Relaxed structures: BaBF5

Films of BaBF5 with (100) faces were cut to different thicknesses. Each has the bulk's composition, and bare surfaces. Indices refer to the conventional cell of the ordered crystal (Pmn21). The in-plane lattice was held at the bulk's, and all atoms relaxed.

The (100) surface of BaBF5 (Pmn21), 5.0 Å film, relaxed in HSE06:
14
Lattice="8.6031 0 0 0 4.5258 0 0 0 17.7675" pbc="T T F"
F 3.79 2.331 6.75
F 6.085 2.718 6.656
F 5.289 0.612 6.881
B 5.058 1.946 7.157
F 0.676 4.269 8.272
F 5.106 2.084 8.595
Ba 1.802 2.001 8.752
Ba 6.801 4.264 9.015
F 3.497 4.347 9.172
F 7.927 2.006 9.496
B 3.545 4.209 10.61
F 3.314 2.875 10.887
F 4.813 0.068 11.018
F 2.518 0.456 11.112

The (100) surface of BaBF5 (Pmn21), 5.0 Å film, relaxed in PBEsol:
14
Lattice="8.4933 0 0 0 4.4703 0 0 0 17.7675" pbc="T T F"
F 6.06 2.681 6.702
F 3.737 2.341 6.758
F 5.206 0.58 6.885
B 4.997 1.921 7.179
F 0.663 4.22 8.262
F 5.03 2.041 8.631
Ba 1.788 1.98 8.758
Ba 6.705 4.215 9.009
F 3.463 4.277 9.137
F 7.83 1.985 9.505
B 3.496 4.156 10.588
F 3.287 2.815 10.882
F 4.756 0.106 11.01
F 2.434 0.446 11.066

The (100) surface of BaBF5 (Pmn21), 5.0 Å film, relaxed in r2SCAN:
14
Lattice="8.5059 0 0 0 4.4832 0 0 0 17.7675" pbc="T T F"
F 3.766 2.374 6.724
F 6.083 2.667 6.723
F 5.188 0.586 6.874
B 5.001 1.925 7.167
F 0.665 4.233 8.249
F 5.002 2.038 8.617
Ba 1.808 1.987 8.733
Ba 6.698 4.229 9.034
F 3.504 4.279 9.15
F 7.841 1.992 9.518
B 3.505 4.167 10.6
F 3.318 2.828 10.893
F 4.74 0.132 11.043
F 2.423 0.426 11.045

The (100) surface of BaBF5 (Pmn21), 7.4 Å film, relaxed in HSE06:
21
Lattice="8.6031 0 0 0 4.5258 0 0 0 20.2481" pbc="T T F"
F 6.165 2.278 6.347
B 5.471 1.828 7.434
F 4.109 2.232 7.381
F 5.538 0.453 7.564
Ba 1.314 2.272 7.871
F 0.152 0.017 7.96
F 6.075 2.358 8.633
F 2.571 0.091 8.978
Ba 7.061 0.015 10.124
F 0.093 2.278 10.124
F 2.954 2.714 10.124
B 3.193 4.101 10.124
F 4.511 4.404 10.124
F 2.571 0.091 11.27
F 6.075 2.358 11.615
F 0.152 0.017 12.288
Ba 1.314 2.272 12.377
F 5.538 0.453 12.684
B 5.471 1.828 12.814
F 4.109 2.232 12.867
F 6.165 2.278 13.901

The (100) surface of BaBF5 (Pmn21), 7.4 Å film, relaxed in PBEsol:
21
Lattice="8.4933 0 0 0 4.4703 0 0 0 20.2481" pbc="T T F"
F 6.103 2.255 6.371
F 4.037 2.214 7.417
B 5.409 1.802 7.464
F 5.471 0.419 7.597
Ba 1.295 2.256 7.885
F 0.124 0.029 7.968
F 6.023 2.332 8.673
F 2.511 0.079 8.97
Ba 6.984 0.032 10.124
F 0.108 2.264 10.124
F 2.927 2.641 10.124
B 3.146 4.04 10.124
F 4.463 4.371 10.124
F 2.511 0.079 11.278
F 6.023 2.332 11.575
F 0.124 0.029 12.28
Ba 1.295 2.256 12.363
F 5.471 0.419 12.651
B 5.409 1.802 12.784
F 4.037 2.214 12.831
F 6.103 2.255 13.877

The (100) surface of BaBF5 (Pmn21), 7.4 Å film, relaxed in r2SCAN:
21
Lattice="8.5059 0 0 0 4.4832 0 0 0 20.2481" pbc="T T F"
F 6.139 2.249 6.394
F 4.062 2.226 7.406
B 5.423 1.803 7.472
F 5.468 0.423 7.599
Ba 1.297 2.261 7.848
F 0.103 0.028 7.934
F 6.019 2.329 8.682
F 2.499 0.074 8.975
Ba 6.996 0.025 10.124
F 0.124 2.27 10.124
F 2.958 2.662 10.124
B 3.145 4.058 10.124
F 4.449 4.423 10.124
F 2.499 0.074 11.273
F 6.019 2.329 11.566
F 0.103 0.028 12.314
Ba 1.297 2.261 12.401
F 5.468 0.423 12.649
B 5.423 1.803 12.776
F 4.062 2.226 12.842
F 6.139 2.249 13.854

The (100) surface of BaBF5 (Pmn21), 9.9 Å film, relaxed in HSE06:
28
Lattice="8.6031 0 0 0 4.5258 0 0 0 22.7286" pbc="T T F"
F 7.268 2.14 6.733
F 4.964 2.28 6.841
B 6.092 1.79 7.435
F 6.042 0.415 7.596
Ba 1.183 2.199 7.898
F 0.233 4.468 8.236
F 2.949 0.161 8.57
F 6.243 2.327 8.768
F 3.055 2.795 9.809
B 3.219 4.186 9.853
F 0.092 2.236 10.222
Ba 7.144 4.499 10.2
F 4.483 0.006 10.259
F 2.269 0.155 10.767
F 6.334 2.418 11.961
Ba 1.459 2.237 12.528
F 4.12 2.269 12.47
F 8.511 4.499 12.506
F 5.548 0.533 12.92
B 5.384 1.924 12.876
F 2.36 0.064 13.961
F 5.654 2.424 14.158
F 8.37 2.205 14.492
Ba 7.42 4.462 14.83
F 2.561 2.678 15.132
B 2.511 4.053 15.294
F 3.639 0.017 15.887
F 1.335 4.403 15.995

The (100) surface of BaBF5 (Pmn21), 9.9 Å film, relaxed in PBEsol:
28
Lattice="8.4933 0 0 0 4.4703 0 0 0 22.7286" pbc="T T F"
F 7.15 2.133 6.792
F 4.832 2.266 6.918
B 5.973 1.772 7.505
F 5.925 0.388 7.664
Ba 1.162 2.189 7.927
F 0.191 4.431 8.252
F 2.882 0.123 8.564
F 6.132 2.307 8.85
F 3.017 2.713 9.839
B 3.154 4.116 9.865
F 0.093 2.228 10.224
Ba 7.048 4.465 10.225
F 4.411 0.028 10.282
F 2.177 0.135 10.769
F 6.317 2.37 11.96
F 4.082 2.263 12.447
Ba 1.446 2.23 12.503
F 8.4 4.464 12.505
F 5.476 0.478 12.889
B 5.339 1.881 12.864
F 2.361 0.072 13.879
F 5.612 2.358 14.165
F 8.302 2.195 14.476
Ba 7.332 4.425 14.802
F 2.569 2.624 15.064
B 2.521 4.008 15.224
F 3.661 0.031 15.81
F 1.343 4.368 15.936

The (100) surface of BaBF5 (Pmn21), 9.9 Å film, relaxed in r2SCAN:
28
Lattice="8.5059 0 0 0 4.4832 0 0 0 22.7286" pbc="T T F"
F 7.023 2.195 6.901
F 4.704 2.263 7.008
B 5.858 1.796 7.591
F 5.846 0.41 7.716
Ba 1.194 2.194 7.881
F 0.177 4.444 8.19
F 2.892 0.089 8.568
F 5.982 2.309 8.938
F 3.007 2.711 9.865
B 3.14 4.112 9.876
F 0.082 2.236 10.184
Ba 7.049 4.474 10.231
F 4.377 0.021 10.32
F 2.135 0.123 10.742
F 6.371 2.365 11.987
F 4.129 2.263 12.408
Ba 1.457 2.232 12.497
F 8.423 4.478 12.544
F 5.499 0.47 12.864
B 5.366 1.871 12.853
F 2.523 0.068 13.791
F 5.613 2.331 14.16
F 8.328 2.203 14.539
Ba 7.312 4.436 14.848
F 2.66 2.652 15.013
B 2.648 4.037 15.138
F 3.802 0.022 15.72
F 1.483 4.437 15.828

The (100) surface of BaBF5 (Pmn21), 12.4 Å film, relaxed in HSE06:
35
Lattice="8.6031 0 0 0 4.5258 0 0 0 25.2091" pbc="T T F"
F 6.214 2.213 6.317
F 4.132 2.206 7.292
B 5.486 1.811 7.399
F 5.556 0.437 7.596
Ba 1.376 2.248 7.91
F 0.188 4.523 7.972
F 6.056 2.385 8.594
F 2.71 0.062 8.843
Ba 7.082 0.011 10.006
F 0.081 2.272 10.132
F 2.978 2.727 10.092
B 3.14 4.119 10.099
F 4.431 4.491 10.319
F 2.287 0.099 11.094
F 6.153 2.36 11.463
F 8.478 0.015 12.605
F 5.683 0.478 12.605
B 5.497 1.855 12.605
F 4.167 2.205 12.605
Ba 1.258 2.271 12.605
F 6.153 2.36 13.747
F 2.287 0.099 14.116
F 4.431 4.491 14.89
F 0.081 2.272 15.077
F 2.978 2.727 15.117
B 3.14 4.119 15.111
Ba 7.082 0.011 15.203
F 2.71 0.062 16.366
F 6.056 2.385 16.615
F 0.188 4.523 17.238
Ba 1.376 2.248 17.299
F 5.556 0.437 17.614
B 5.486 1.811 17.811
F 4.132 2.206 17.918
F 6.214 2.213 18.892

The (100) surface of BaBF5 (Pmn21), 12.4 Å film, relaxed in PBEsol:
35
Lattice="8.4933 0 0 0 4.4703 0 0 0 25.2091" pbc="T T F"
F 6.171 2.181 6.378
F 4.07 2.187 7.345
B 5.429 1.781 7.46
F 5.49 0.399 7.662
Ba 1.352 2.232 7.948
F 0.164 0.009 8.009
F 6 2.353 8.669
F 2.669 0.058 8.844
Ba 7.003 0.029 10.044
F 2.95 2.661 10.107
B 3.093 4.063 10.114
F 0.094 2.26 10.162
F 4.38 4.461 10.353
F 2.212 0.089 11.106
F 6.084 2.336 11.457
F 8.349 0.032 12.605
F 5.605 0.444 12.605
B 5.421 1.829 12.605
F 4.084 2.187 12.605
Ba 1.243 2.258 12.605
F 6.084 2.336 13.753
F 2.212 0.089 14.103
F 4.38 4.461 14.856
F 0.094 2.26 15.047
F 2.95 2.661 15.102
B 3.093 4.063 15.095
Ba 7.003 0.029 15.165
F 2.669 0.058 16.365
F 6 2.353 16.54
F 0.164 0.009 17.2
Ba 1.352 2.232 17.261
F 5.49 0.399 17.547
B 5.429 1.781 17.749
F 4.07 2.187 17.864
F 6.171 2.181 18.831

The (100) surface of BaBF5 (Pmn21), 12.4 Å film, relaxed in r2SCAN:
35
Lattice="8.5059 0 0 0 4.4832 0 0 0 25.2091" pbc="T T F"
F 6.218 2.182 6.412
F 4.097 2.201 7.321
B 5.444 1.784 7.468
F 5.486 0.404 7.658
Ba 1.351 2.239 7.89
F 0.149 0.009 7.971
F 5.985 2.348 8.685
F 2.673 0.058 8.831
Ba 7.022 0.024 10.057
F 0.109 2.267 10.149
F 2.975 2.678 10.084
B 3.1 4.076 10.095
F 4.375 0.007 10.34
F 2.212 0.079 11.082
F 6.074 2.336 11.462
F 8.343 0.031 12.605
F 5.583 0.45 12.605
B 5.412 1.832 12.605
F 4.08 2.198 12.605
Ba 1.274 2.261 12.605
F 6.074 2.336 13.747
F 2.212 0.079 14.127
F 4.375 0.007 14.869
F 0.109 2.267 15.06
F 2.975 2.678 15.125
B 3.1 4.076 15.114
Ba 7.022 0.024 15.152
F 2.673 0.058 16.378
F 5.985 2.348 16.525
F 0.149 0.009 17.238
Ba 1.351 2.239 17.319
F 5.486 0.404 17.552
B 5.444 1.784 17.741
F 4.097 2.201 17.888
F 6.218 2.182 18.797
